Relaxed structures from a DFT study of these cases:
- an O vacancy near the interface of amorphous HfO2 on amorphous InGaZn4O7
- an O vacancy with added 2 H near the interface of amorphous HfO2 on amorphous InGaZn4O7

They can include metastable forms and reference structures, such as a clean host or a free molecule. Learned potentials proposed many of the starting structures, and made any amorphous part.

A periodic cell (Ga11H2Hf40In11O156Zn44, charge +4), relaxed in r2SCAN:
264
Lattice="11 0 0 0 11 0 0 0 26.5684" pbc="T T T"
O 4.359 8.541 0.159
O 10.937 7.065 0.534
O 2.953 6.395 0.636
O 9.695 9.445 0.845
In 1.42 2.468 0.879
O 6.715 8.927 0.975
Zn 7.311 7.08 1.138
Zn 0.126 10.741 1.07
O 6.156 5.518 1.312
O 1.859 9.923 1.372
Zn 5.86 1.762 1.487
O 1.264 4.434 1.505
Zn 2.84 8.306 1.467
O 5.13 10.948 1.546
In 7.966 10.456 1.603
O 10.813 1.518 2.027
Zn 4.402 5.948 1.994
Zn 3.276 0.01 2.176
Zn 10.15 7.868 2.184
O 7.767 1.404 2.271
O 2.578 1.808 2.5
O 5.33 3.242 2.572
Zn 5.501 9.1 2.588
O 8.858 4.091 2.683
Zn 6.885 4.333 2.709
Ga 9.255 2.327 2.774
O 8.402 7.228 2.794
O 4.194 7.75 2.88
Zn 1.424 5.136 3.257
O 3.406 5.382 3.633
O 7.017 9.938 3.608
Zn 0.938 1.808 3.74
O 0.075 6.485 3.654
In 3.683 3.179 3.758
O 10.229 9.148 3.91
O 3.958 10.523 4.023
In 9.013 5.673 4.132
Zn 5.747 0.22 4.399
Zn 8.181 8.646 4.447
O 9.917 1.853 4.514
O 1.673 3.486 4.475
O 7.051 4.861 4.629
Ga 3.578 7.014 4.609
O 2.154 8.323 4.59
Zn 10.105 10.916 4.701
Ga 0.367 7.928 4.78
O 4.993 2.037 5.044
O 1.239 0.275 5.12
Ga 2.698 10 5.192
Zn 6.316 3.353 5.483
O 8.24 7.168 5.688
O 5.003 7.363 5.722
O 10.024 4.935 5.884
Zn 1.019 4.647 5.953
Zn 9.527 3.042 6.1
Zn 6.487 6.128 6.083
O 8.867 10.4 6.105
O 2.337 6.06 6.3
O 5.965 10.832 6.408
O 0.065 7.918 6.595
Ga 1.152 1.324 6.669
O 7.729 2.415 6.746
Zn 5.337 8.973 6.714
Zn 4.638 1.3 6.789
Ga 7.654 0.501 6.924
O 5.332 4.492 6.914
O 3.23 9.47 6.924
O 0.402 2.953 6.979
In 9.439 6.532 7.33
Zn 10.145 9.545 7.324
O 2.825 1.13 7.446
Zn 3.683 5.279 7.483
Zn 1.961 7.649 7.554
O 0.144 0.211 7.76
O 7.614 5.487 8.016
O 6.308 8.319 8.344
In 6.601 3.614 8.417
O 5.205 2.023 8.537
Ga 2.601 10.445 8.495
O 7.687 0.274 8.741
O 9.358 8.377 8.732
Zn 0.555 3.874 8.755
O 10.611 5.566 8.811
O 2.526 4.135 8.943
O 3.48 6.868 8.859
O 1.491 9.012 8.96
Zn 3.27 2.348 9.191
Zn 4.575 8.371 9.38
Ga 0.193 0.904 9.474
Zn 5.737 0.514 9.588
In 6.656 6.435 9.591
O 4.161 10.254 9.63
In 7.681 9.342 9.74
O 1.99 0.762 9.873
O 10.59 2.563 9.866
O 5.284 4.889 10.102
In 10.854 8.886 10.259
Zn 8.285 1.32 10.442
O 10.063 10.872 10.446
O 7.344 3.073 10.487
In 3.22 5.506 10.453
Ga 10.148 5.906 10.529
O 6.015 8.017 10.845
O 8.293 6.108 10.955
O 3.983 2.092 11.063
O 6.893 10.954 11.071
O 0.437 7.09 11.18
Zn 5.516 3.3 11.325
In 3.281 0.016 11.527
O 8.9 8.847 11.461
Zn 8.3 4.271 11.744
Zn 10.689 2.638 11.807
O 10.283 4.535 11.792
O 3.606 6.939 12.143
O 1.556 9.889 12.087
O 2.194 4.637 12.166
Zn 1.94 8.016 12.226
Zn 9.387 10.53 12.297
Zn 2.667 2.738 12.362
Ga 5.102 7.985 12.447
O 9.092 1.517 12.464
Zn 8.111 7.483 12.54
O 4.623 9.764 12.699
Zn 6.384 10.671 12.886
O 0.971 1.983 13.088
O 4.955 3.978 13.14
Zn 0.417 5.585 13.062
O 3.523 1.083 13.523
O 6.323 7.026 13.495
O 6.362 1.544 13.614
Zn 3.393 5.331 13.562
O 9.571 6.687 13.637
O 8.002 4.024 13.736
Zn 0.988 10.975 13.72
Ga 8.075 2.136 13.849
O 1.357 7.23 13.909
Zn 6.256 5.07 13.986
O 7.34 9.369 14.047
O 10.14 10.033 14.029
Zn 10.667 8.18 14.379
Hf 4.738 2.324 14.607
Zn 4 10.428 14.639
O 10.764 4.427 14.732
O 2.934 3.374 14.837
Hf 1.002 2.886 15.015
O 4.521 8.518 15.085
O 2.1 9.988 15.101
Hf 9.128 5.664 15.28
O 3.256 5.976 15.411
Hf 2.546 7.917 15.544
Hf 6.409 7.901 15.534
Hf 8.589 10.199 15.454
O 8.44 1.281 15.561
H 7.762 3.635 15.558
O 7.072 5.87 15.612
O 0.507 1.121 15.711
O 4.895 0.791 15.997
O 5.265 3.831 15.996
O 8.774 7.737 15.958
O 0.611 8.147 16.237
O 8.255 3.868 16.359
O 6.855 9.686 16.572
Hf 3.343 4.56 16.842
O 9.949 9.931 16.808
O 1.54 3.589 16.912
Hf 1.045 10.482 16.907
O 10.155 5.838 17.121
H 10.92 5.242 17.177
O 5.427 6.878 17.188
O 2.811 8.76 17.386
Hf 8.819 2.135 17.536
Hf 6.488 4.943 17.482
Hf 5.842 0.123 17.621
Hf 10.193 7.929 17.64
O 2.091 0.799 17.944
O 10.382 0.976 18.201
O 2.834 6.055 18.175
O 10.164 3.458 18.342
O 7.71 0.638 18.411
O 4.799 4.309 18.407
Hf 0.983 2.322 18.528
Hf 4.079 7.692 18.498
O 7.542 3.341 18.678
O 7.737 6.061 18.653
O 0.277 9.492 18.718
O 4.891 9.804 18.732
O 8.694 8.719 18.804
O 5.223 1.522 19.151
O 2.292 3.724 19.342
O 0.421 7.031 19.32
Hf 9.098 4.814 19.502
Hf 9.502 10.547 19.512
O 5.643 7.423 19.874
Hf 4.17 3.239 20.077
Hf 1.767 5.589 20.095
Hf 7.662 7.781 20.285
O 2.916 7.538 20.374
Hf 1.113 8.736 20.402
O 2.445 10.283 20.434
Hf 4.382 10.9 20.406
O 0.767 1.915 20.505
O 9.058 1.274 20.593
Hf 7.165 2.029 20.556
O 10.882 4.653 20.666
O 8.924 6.418 20.945
O 8.507 3.725 21.019
O 3.452 1.577 21.15
O 5.845 3.494 21.111
O 8.501 9.524 21.126
O 10.928 10.35 21.058
O 6.253 0.328 21.217
O 3.558 4.999 21.157
Hf 10.246 2.69 21.59
Hf 4.746 7.379 21.718
O 4.629 9.472 21.85
Hf 1.676 0.618 21.867
O 10.964 7.975 22.052
O 1.387 5.946 22.234
O 6.72 8.097 22.175
O 5.817 5.906 22.616
Hf 10.137 5.898 22.552
O 7.441 2.243 22.708
Hf 9.845 9.783 22.815
O 10.873 1.157 22.882
O 1.723 3.229 22.915
Hf 6.398 10.101 22.851
Hf 6.552 4.059 23.036
O 1.744 9.669 22.951
Hf 2.94 4.676 23.123
O 10.31 3.92 23.209
O 3.527 7.205 23.319
O 8.266 5.438 23.502
Hf 1.508 7.675 23.5
O 8.225 10.78 23.526
O 4.608 3.503 23.654
O 8.879 8.152 23.717
O 2.34 0.968 23.81
Hf 7.101 7.077 24.099
O 5.654 0.505 24.2
Hf 0.558 2.421 24.505
O 10.925 6.651 24.461
O 5.946 8.813 24.532
Hf 7.724 1.431 24.684
O 10.819 9.587 24.664
O 2.404 5.651 24.83
Hf 4.04 1.892 24.895
O 9.542 2.007 25.005
O 7.228 3.523 24.99
Zn 9.16 4.069 24.953
Hf 1.858 10.391 25.05
O 5.593 6.035 25.214
O 2.16 8.368 25.286
Hf 3.91 7.099 25.475
O 2.394 2.886 25.62
Hf 9.845 8.069 25.66
O 3.65 0.023 25.797
O 10.979 4.021 25.768
O 8.144 7.056 25.914
O 0.792 0.842 26.04
Hf 5.504 10.116 26.154
O 7.269 0.268 26.285
Zn 5.933 4.362 26.291
O 5.177 2.538 26.361
Hf 1.093 5.581 26.437

A periodic cell (Ga11H2Hf40In11O156Zn44, charge +4), relaxed in HSE06:
264
Lattice="11 0 0 0 11 0 0 0 26.5684" pbc="T T T"
O 4.395 8.636 0.119
O 2.952 6.552 0.622
O 0.042 7.165 0.697
In 1.541 2.555 0.859
O 6.794 8.911 0.908
O 9.727 9.512 0.97
O 1.933 10.031 1.049
Zn 0.059 10.888 1.035
Zn 7.396 7.052 1.083
O 6.173 5.537 1.275
Zn 5.959 1.83 1.436
O 1.27 4.489 1.431
Zn 2.904 8.381 1.456
O 5.32 10.969 1.548
In 7.956 10.485 1.597
Zn 4.427 6.016 1.946
Zn 3.424 0.097 2.041
O 10.895 1.605 2.038
O 7.855 1.438 2.209
Zn 10.171 7.925 2.268
O 2.668 1.838 2.444
Zn 5.578 9.078 2.527
O 5.401 3.234 2.591
Ga 9.312 2.374 2.75
O 8.891 4.126 2.663
Zn 6.912 4.384 2.683
O 8.424 7.221 2.8
O 4.22 7.797 2.878
Zn 1.483 5.17 3.183
O 3.464 5.399 3.572
O 7.053 9.932 3.593
Zn 1.006 1.823 3.709
In 3.748 3.194 3.737
O 0.117 6.463 3.728
O 3.952 10.553 3.935
O 10.268 9.147 3.976
In 9.047 5.67 4.121
Zn 5.744 0.166 4.412
O 1.737 3.5 4.405
Zn 8.194 8.618 4.41
O 9.937 1.878 4.489
O 7.093 4.857 4.616
Ga 3.596 7.007 4.611
O 2.187 8.352 4.574
Zn 10.101 10.952 4.677
Ga 0.418 7.919 4.815
O 5.028 2.021 5.03
O 1.279 0.301 5.077
Ga 2.739 10.031 5.149
Zn 6.363 3.334 5.456
O 8.271 7.173 5.68
O 5.029 7.366 5.741
Zn 1.013 4.654 5.848
O 10.021 4.924 5.874
Zn 9.546 3.024 6.088
O 2.366 6.058 6.143
Zn 6.512 6.111 6.058
O 8.875 10.493 6.104
O 5.973 10.79 6.433
Ga 1.203 1.328 6.63
O 0.114 7.943 6.628
Zn 4.682 1.32 6.787
O 7.745 2.413 6.765
Zn 5.289 8.937 6.844
O 0.448 2.954 6.923
O 5.36 4.451 6.876
O 3.257 9.521 6.899
Ga 7.633 0.509 6.968
Zn 10.129 9.587 7.24
Zn 3.711 5.282 7.346
In 9.441 6.515 7.305
O 2.864 1.155 7.406
Zn 2.003 7.676 7.486
O 0.235 0.212 7.748
O 7.585 5.539 7.99
In 6.617 3.631 8.399
O 5.24 2.031 8.532
Ga 2.64 10.534 8.495
O 3.478 6.817 8.622
O 9.266 8.4 8.609
Zn 0.675 3.898 8.666
O 10.707 5.579 8.711
O 6.132 8.332 8.679
O 7.655 0.249 8.783
O 2.615 4.15 8.947
O 1.63 9.043 8.99
Zn 3.35 2.376 9.237
Ga 0.276 0.994 9.441
Zn 4.264 8.371 9.494
Zn 5.754 0.545 9.643
In 6.704 6.474 9.623
O 4.167 10.311 9.698
In 7.687 9.366 9.823
O 2.065 0.854 9.853
O 10.751 2.67 9.883
In 10.817 8.89 9.986
O 5.386 4.935 10.155
In 3.347 5.589 10.336
O 10.136 10.889 10.288
O 7.383 3.017 10.385
Ga 10.347 5.913 10.445
Zn 8.307 1.24 10.511
O 8.487 5.997 10.774
O 0.531 7.208 10.978
O 4.136 2.098 11.094
O 6.876 10.874 11.15
O 3.659 7.572 11.269
O 6.535 7.821 11.338
Zn 5.657 3.328 11.413
O 9.111 8.883 11.367
Zn 8.44 4.187 11.544
In 3.371 0.124 11.595
Zn 10.887 2.752 11.812
O 10.547 4.738 11.873
Zn 1.951 8.298 11.933
Zn 8.224 7.427 12.218
O 1.559 10.192 12.167
Zn 9.849 10.577 12.215
O 9.316 1.512 12.29
O 2.773 4.977 12.276
Ga 5.051 7.969 12.424
Zn 3.11 2.971 12.527
Zn 1.026 5.545 12.936
O 4.576 9.696 12.922
Zn 6.407 10.537 13.003
O 1.266 2.69 13.119
H 9.68 5.855 13.089
O 5.051 3.762 13.293
O 8.24 3.799 13.414
O 3.463 1.07 13.619
O 6.489 1.383 13.628
O 9.295 6.579 13.622
O 1.403 7.405 13.569
Ga 8.243 1.979 13.75
O 5.363 6.836 13.823
Zn 1.532 0.137 13.876
Zn 3.986 5.39 13.876
O 9.893 9.847 13.95
H 10.185 4.129 14.087
Zn 10.599 8.096 14.079
Zn 6.65 4.413 14.289
O 6.922 9.392 14.568
O 10.838 4.538 14.682
Hf 4.93 1.938 14.867
Zn 4.109 10.035 14.924
Hf 1.357 2.954 15.154
O 2.117 9.829 15.208
O 8.828 1.235 15.307
O 2.8 5.777 15.435
O 0.854 1.113 15.466
O 3.319 3.159 15.484
Hf 2.149 7.731 15.488
O 7.203 5.766 15.583
Hf 6.344 7.615 15.597
Hf 8.705 10.023 15.552
O 6.094 3.236 15.827
Hf 9.323 5.863 15.824
O 0.135 7.172 15.803
O 8.482 7.88 15.872
O 4.186 8.252 15.879
O 5.109 0.306 16.082
O 8.635 4.024 16.449
O 10.362 9.655 16.587
O 1.295 3.75 17.003
O 5.067 6.066 16.974
Hf 1.134 10.679 17.037
Hf 3.137 4.692 17.194
Hf 8.827 2.188 17.253
Hf 6.486 4.553 17.34
O 1.877 8.51 17.348
O 7.983 0.083 17.385
O 6.205 8.529 17.425
O 9.961 6.038 17.71
Hf 10.78 7.924 17.77
O 10.442 0.983 17.882
Hf 6.032 10.57 17.87
O 2.094 1.082 18.025
Hf 4.239 7.777 18.005
O 4.679 3.844 18.244
O 7.335 2.92 18.449
O 10.012 3.317 18.528
O 2.88 6.272 18.453
O 7.401 5.876 18.636
Hf 0.836 2.47 18.701
O 9.059 8.45 18.748
O 4.302 9.734 18.719
O 0.304 9.816 18.843
O 5.476 1.108 19.114
Hf 9.299 10.474 19.143
O 2.22 3.947 19.328
Hf 9.118 4.98 19.325
O 0.606 7.331 19.526
O 7.187 9.865 19.559
O 5.309 7.339 19.738
Hf 7.423 7.771 19.796
Hf 4.048 3.428 20.129
O 8.792 1.179 20.194
Hf 1.76 5.848 20.273
Hf 6.976 1.98 20.383
Hf 4.266 10.901 20.401
O 10.869 5.011 20.497
Hf 0.911 9.038 20.637
O 2.267 10.584 20.589
O 0.499 1.985 20.655
O 8.448 3.778 20.846
O 8.788 6.529 20.755
O 3.436 1.743 21
O 5.832 3.53 21.023
O 10.044 9.982 21.028
O 2.541 7.685 21.141
O 3.579 5.08 21.238
O 5.943 0.579 21.483
Hf 9.751 2.419 21.684
Hf 4.743 7.427 21.684
O 6.844 8.281 21.875
O 4.558 9.468 21.853
Hf 1.728 0.951 22.029
Hf 10.112 5.862 22.22
O 10.832 7.813 22.205
O 1.321 5.745 22.425
O 7.728 2.289 22.583
O 6.008 6.035 22.576
O 1.198 9.745 22.658
Hf 6.672 4.149 22.838
Hf 6.358 10.122 22.78
O 10.835 1.057 22.981
O 1.891 2.993 22.967
O 10.325 3.81 23.017
Hf 10.043 9.851 23.083
Hf 2.967 4.646 23.221
O 3.634 6.939 23.327
Hf 1.619 7.674 23.298
O 8.229 10.848 23.336
O 8.4 5.534 23.399
O 4.722 3.562 23.583
O 2.546 0.699 23.895
O 8.892 8.391 23.95
Hf 7.227 7.147 24.094
O 5.702 0.53 24.258
O 5.962 8.823 24.433
Hf 0.499 2.489 24.534
Hf 7.734 1.453 24.617
O 0.215 6.87 24.697
O 7.264 3.584 24.788
Zn 9.185 4.199 24.813
Hf 4.121 1.941 24.87
O 2.48 8.555 24.916
O 9.517 2.084 25.017
O 2.589 5.566 24.965
O 10.964 9.714 24.961
O 5.726 6.164 25.217
Hf 3.989 7.14 25.428
Hf 1.998 10.439 25.43
O 2.445 2.899 25.544
O 0.001 4.16 25.621
Hf 9.959 8.104 25.772
O 8.298 6.927 25.902
O 3.796 0.228 26.02
O 0.793 1.026 26.089
Hf 5.6 10.16 26.117
O 7.392 0.254 26.219
Zn 6.025 4.439 26.169
O 5.306 2.617 26.306
Hf 1.116 5.706 26.386

A periodic cell (Ga11H2Hf40In11O156Zn44, charge +4), relaxed in HSE06:
264
Lattice="11 0 0 0 11 0 0 0 26.5684" pbc="T T T"
O 4.477 8.585 0.109
O 2.984 6.482 0.598
O 0.052 7.127 0.631
In 1.445 2.53 0.92
O 6.851 8.896 0.881
O 9.761 9.472 0.889
O 1.971 10.046 1.049
Zn 7.394 7.013 1.097
Zn 0.096 10.831 1.11
O 6.166 5.501 1.275
Zn 5.912 1.765 1.405
Zn 2.921 8.364 1.364
O 1.295 4.491 1.473
O 5.242 10.926 1.524
In 8.001 10.447 1.609
Zn 4.396 5.933 1.929
Zn 3.395 0.079 2.141
O 10.836 1.561 2.067
O 7.805 1.393 2.228
Zn 10.173 7.823 2.25
O 5.255 3.232 2.446
Zn 5.593 9.072 2.447
O 2.578 1.798 2.515
O 8.812 4.069 2.715
Zn 6.825 4.304 2.708
Ga 9.251 2.323 2.812
O 8.409 7.187 2.802
O 4.229 7.793 2.792
Zn 1.43 5.143 3.256
O 3.424 5.418 3.61
O 7.032 9.899 3.579
In 3.694 3.184 3.746
O 0.046 6.425 3.724
Zn 0.946 1.808 3.787
O 10.249 9.1 3.948
O 3.89 10.511 4.005
In 8.956 5.631 4.162
Zn 5.702 0.124 4.4
Zn 8.174 8.598 4.449
O 9.895 1.819 4.529
O 1.687 3.497 4.463
Ga 3.649 7.092 4.478
O 6.973 4.827 4.618
O 2.149 8.286 4.573
Zn 10.085 10.878 4.732
Ga 0.368 7.858 4.835
O 4.975 2.028 5.009
O 1.199 0.249 5.13
Ga 2.656 9.977 5.202
Zn 6.303 3.321 5.548
O 8.187 7.116 5.699
O 4.976 7.366 5.694
O 9.931 4.873 5.907
Zn 0.931 4.578 5.976
Zn 9.468 2.977 6.138
Zn 6.42 6.087 6.097
O 8.813 10.382 6.106
O 2.181 5.971 6.428
O 5.905 10.796 6.4
O 10.998 7.875 6.623
Ga 1.103 1.262 6.707
Zn 4.58 1.292 6.756
O 7.67 2.366 6.769
Zn 5.249 8.932 6.794
Ga 7.588 0.462 6.934
O 5.274 4.458 6.936
O 3.172 9.44 6.927
O 0.337 2.883 7
In 9.358 6.466 7.349
Zn 10.06 9.496 7.324
O 2.783 1.071 7.427
Zn 3.599 5.215 7.485
Zn 1.874 7.537 7.634
O 0.122 0.125 7.784
O 7.523 5.46 8.07
O 6.214 8.275 8.425
O 5.131 1.976 8.531
In 6.482 3.602 8.492
Ga 2.537 10.373 8.511
O 7.622 0.206 8.742
O 9.263 8.31 8.708
Zn 0.49 3.82 8.798
O 10.503 5.5 8.841
O 3.448 6.805 8.903
O 2.465 4.066 8.962
O 1.454 8.918 9.023
Zn 3.202 2.279 9.202
Zn 5.67 0.433 9.525
Ga 0.153 0.829 9.505
Zn 4.511 8.301 9.504
O 4.095 10.192 9.649
In 6.596 6.387 9.672
O 1.956 0.701 9.84
In 7.608 9.286 9.762
O 10.606 2.489 9.939
O 5.238 4.818 10.126
In 10.74 8.782 10.214
In 3.189 5.414 10.446
O 10.026 10.766 10.419
Zn 8.138 1.263 10.478
O 7.229 3.018 10.5
Ga 10.021 5.832 10.553
O 8.198 6.054 11.025
O 5.985 7.949 10.951
O 6.773 10.866 11.046
O 3.851 2.078 11.111
O 0.347 7.021 11.2
Zn 5.419 3.242 11.423
O 8.845 8.768 11.424
In 3.272 0.02 11.538
Zn 8.196 4.213 11.805
O 10.184 4.485 11.816
Zn 10.538 2.585 11.886
Zn 2.007 8.116 12.048
O 3.583 6.916 12.051
O 1.54 9.974 12.084
O 2.165 4.632 12.172
Zn 9.331 10.455 12.264
O 8.941 1.406 12.422
Zn 2.512 2.725 12.424
Ga 5.061 7.913 12.553
Zn 8.062 7.492 12.655
O 4.5 9.686 12.754
Zn 0.434 5.706 12.911
Zn 6.273 10.555 12.873
O 4.792 3.937 13.216
O 0.794 2.075 13.305
Zn 3.397 5.428 13.507
O 3.32 1.069 13.561
O 6.107 1.408 13.561
O 7.811 3.74 13.664
O 9.532 6.777 13.711
O 6.155 6.87 13.68
Zn 0.987 10.993 13.718
Ga 7.84 1.898 13.824
O 1.491 7.517 13.776
O 7.322 9.259 13.936
O 10.121 10.063 13.984
Zn 10.742 8.243 14.166
Zn 6.278 4.856 14.257
Hf 4.566 2.302 14.633
O 0.125 4.904 14.648
Zn 3.852 10.394 14.733
H 8.773 3.648 14.987
Hf 0.735 3.097 15.143
O 4.372 8.524 15.194
O 2.759 3.159 15.28
O 1.852 10.134 15.315
O 3.167 5.99 15.372
Hf 8.594 9.947 15.446
O 8.226 1.067 15.494
Hf 9.504 5.935 15.574
Hf 6.403 7.786 15.586
Hf 2.396 7.917 15.573
O 9.312 3.673 15.817
O 7.364 5.694 15.788
O 5.224 3.934 15.89
O 8.545 7.902 15.935
O 4.802 0.803 16.005
O 0.301 7.452 16.035
O 10.992 1.496 16.076
O 6.748 9.671 16.5
O 10.126 9.848 16.716
Hf 3.336 4.611 16.808
O 1.278 4.084 17
Hf 0.948 10.844 17.128
Hf 9.121 2.021 17.213
O 5.408 6.866 17.158
H 0.629 4.741 17.292
O 2.573 8.72 17.438
Hf 5.9 0.166 17.522
Hf 6.467 4.94 17.516
O 9.851 5.978 17.609
Hf 10.441 7.962 17.803
O 2.012 1.217 18.036
O 7.649 3.366 18.193
O 2.905 6.111 18.189
O 7.77 0.71 18.331
O 10.196 3.38 18.301
O 4.757 4.247 18.337
O 10.413 0.913 18.399
Hf 4.071 7.809 18.46
O 4.852 9.908 18.643
O 8.777 8.658 18.834
O 0.346 9.623 18.783
O 7.461 5.955 18.905
Hf 0.82 2.465 19.025
O 5.274 1.573 19.093
Hf 9.168 4.842 19.325
O 2.327 3.78 19.359
O 0.633 7.247 19.376
Hf 9.459 10.501 19.596
O 5.629 7.575 19.845
Hf 1.899 5.704 20.049
Hf 4.197 3.267 20.058
Hf 7.221 2.062 20.164
Hf 7.663 7.702 20.241
O 2.486 10.458 20.334
O 0.015 4.92 20.382
O 3.044 7.64 20.363
Hf 4.456 10.986 20.374
Hf 1.23 8.866 20.517
O 8.905 1.091 20.68
O 8.631 3.569 20.789
O 8.999 6.383 20.811
O 0.547 1.973 20.894
O 5.963 3.492 20.977
O 6.327 0.454 21.136
O 3.642 5.016 21.12
O 10.875 10.346 21.088
O 3.487 1.641 21.155
O 8.404 9.525 21.204
Hf 4.789 7.512 21.711
O 4.779 9.573 21.815
Hf 1.72 0.629 21.908
O 10.866 7.91 22.141
Hf 9.607 2.218 22.243
Hf 10.329 5.78 22.213
O 1.483 5.985 22.222
O 6.796 8.042 22.15
O 1.775 9.49 22.542
O 5.805 5.937 22.587
Hf 6.7 10.113 22.648
O 7.599 2.355 22.69
Hf 6.637 4.157 22.874
Hf 9.986 9.819 22.927
O 10.506 3.884 22.985
O 0.011 0.874 23.112
Hf 3.136 4.789 23.112
O 2.048 3.215 23.168
O 8.411 5.542 23.312
O 3.554 7.186 23.29
O 8.402 0.024 23.43
Hf 1.49 7.725 23.514
O 4.779 3.555 23.614
O 2.432 0.786 23.884
O 8.823 8.436 23.956
O 5.83 0.541 24.09
Hf 7.219 7.102 24.104
O 6.059 8.855 24.433
Hf 0.722 2.419 24.509
O 9.528 2.179 24.558
O 0.038 6.669 24.622
Hf 7.595 1.565 24.728
O 0.1 9.466 24.658
Hf 4.12 1.905 24.77
Zn 9.306 4.251 24.773
O 7.366 3.705 24.873
O 2.543 5.631 24.869
O 5.695 6.122 25.194
O 2.363 8.46 25.197
Hf 3.993 7.136 25.424
Hf 2.012 10.432 25.432
O 2.568 2.761 25.74
O 0.09 4.003 25.703
Hf 9.921 8.068 25.719
O 3.871 0.098 25.81
O 8.302 6.887 25.908
Hf 5.676 10.105 26.041
O 0.743 0.936 26.087
O 5.532 2.436 26.126
O 7.431 0.245 26.243
Zn 6.074 4.401 26.197
Hf 1.138 5.642 26.387
